Relaxed surfaces of LuI2 (P-3m1)

Miller indices refer to the conventional cell with roughly a = 4.1 Å, c = 7.4 Å. A slab's termination, or an adsorbate's site, needn't be the most stable one. Unless it was free, the lattice is the bulk crystal's, which may come from another functional.

A (0001) slab (4 I and 2 Lu atoms), relaxed in r2SCAN+D4:
6
Lattice="4.052 0 0 -2.026 3.5092 0 0 0 26.3009" pbc="T T F"
I 2.026 1.17 7.612
Lu 0 0 9.495
I 0 2.339 11.372
I 2.026 1.17 14.929
Lu 0 0 16.806
I 0 2.339 18.689

A (01-13) slab (16 I and 8 Lu atoms), relaxed in r2SCAN+D4 with the first 10 atoms held:
24
Lattice="4.052 0 0 -2.026 12.8118 0 0 0 30.9952" pbc="T T F"
Lu 0 5.767 12.498
I 2.026 3.735 13.375
I 0 10.683 13.62
Lu 2.026 8.65 14.498
I 0 6.618 15.375
I 0 0.754 15.62
Lu 0 11.534 16.498
I 2.026 9.502 17.375
I 2.026 3.638 17.62
Lu 0 1.606 18.498
I 2.026 1.962 7.456
Lu 0 0.24 8.822
I 0 10.874 8.754
I 0 4.79 9.684
Lu 2.026 2.652 10.451
I 2.026 7.798 11.607
I 0 0.776 11.66
I 0 6.596 19.336
I 0 12.386 19.388
Lu 2.026 4.72 20.544
I 0 2.583 21.312
Lu 0 7.133 22.173
I 2.026 9.31 22.241
I 2.026 5.411 23.539

A (10-13) slab (16 I and 8 Lu atoms), relaxed in r2SCAN+D4 with the first 12 atoms held:
24
Lattice="4.052 0 0 2.026 12.8118 0 0 0 33.6618" pbc="T T F"
I 4.052 5.329 13.62
Lu 4.052 8.323 13.831
I 4.052 11.316 14.042
I 2.026 2.446 15.62
Lu 2.026 5.439 15.831
I 2.026 8.433 16.042
I 2.026 12.374 17.62
Lu 4.052 2.556 17.831
I 4.052 5.549 18.042
I 4.052 9.491 19.62
Lu 4.052 12.484 19.831
I 2.026 2.666 20.042
I 4.052 1.96 8.175
I 4.052 10.925 9.521
Lu 2.026 0.952 10.088
I 2.026 8.261 11.638
Lu 2.026 11.344 11.748
I 4.052 1.545 12.196
I 2.026 6.451 21.466
Lu 2.026 9.463 21.913
I 2.026 12.547 22.024
Lu 4.052 7.044 23.574
I 4.052 9.882 24.141
I 2.026 6.036 25.487

A (01-12) slab (14 I and 7 Lu atoms), relaxed in r2SCAN+D4 with the first 9 atoms held:
21
Lattice="4.052 0 0 0 10.1278 0 0 0 31.3381" pbc="T T F"
I 2.026 7.029 12.68
Lu 0 4.864 13.139
I 2.026 2.698 13.598
I 0 9.461 15.21
Lu 2.026 7.295 15.669
I 0 5.13 16.128
I 2.026 1.765 17.74
Lu 0 9.727 18.199
I 2.026 7.561 18.658
I 2.026 2.213 7.445
I 2.026 8.254 7.91
Lu 0 0.241 8.418
I 0 4.52 10.18
Lu 2.026 2.279 10.522
I 0 0.177 11.3
I 0 4.286 20.038
Lu 2.026 2.184 20.817
I 0 10.071 21.158
Lu 0 4.222 22.92
I 2.026 6.337 23.429
I 2.026 2.25 23.893
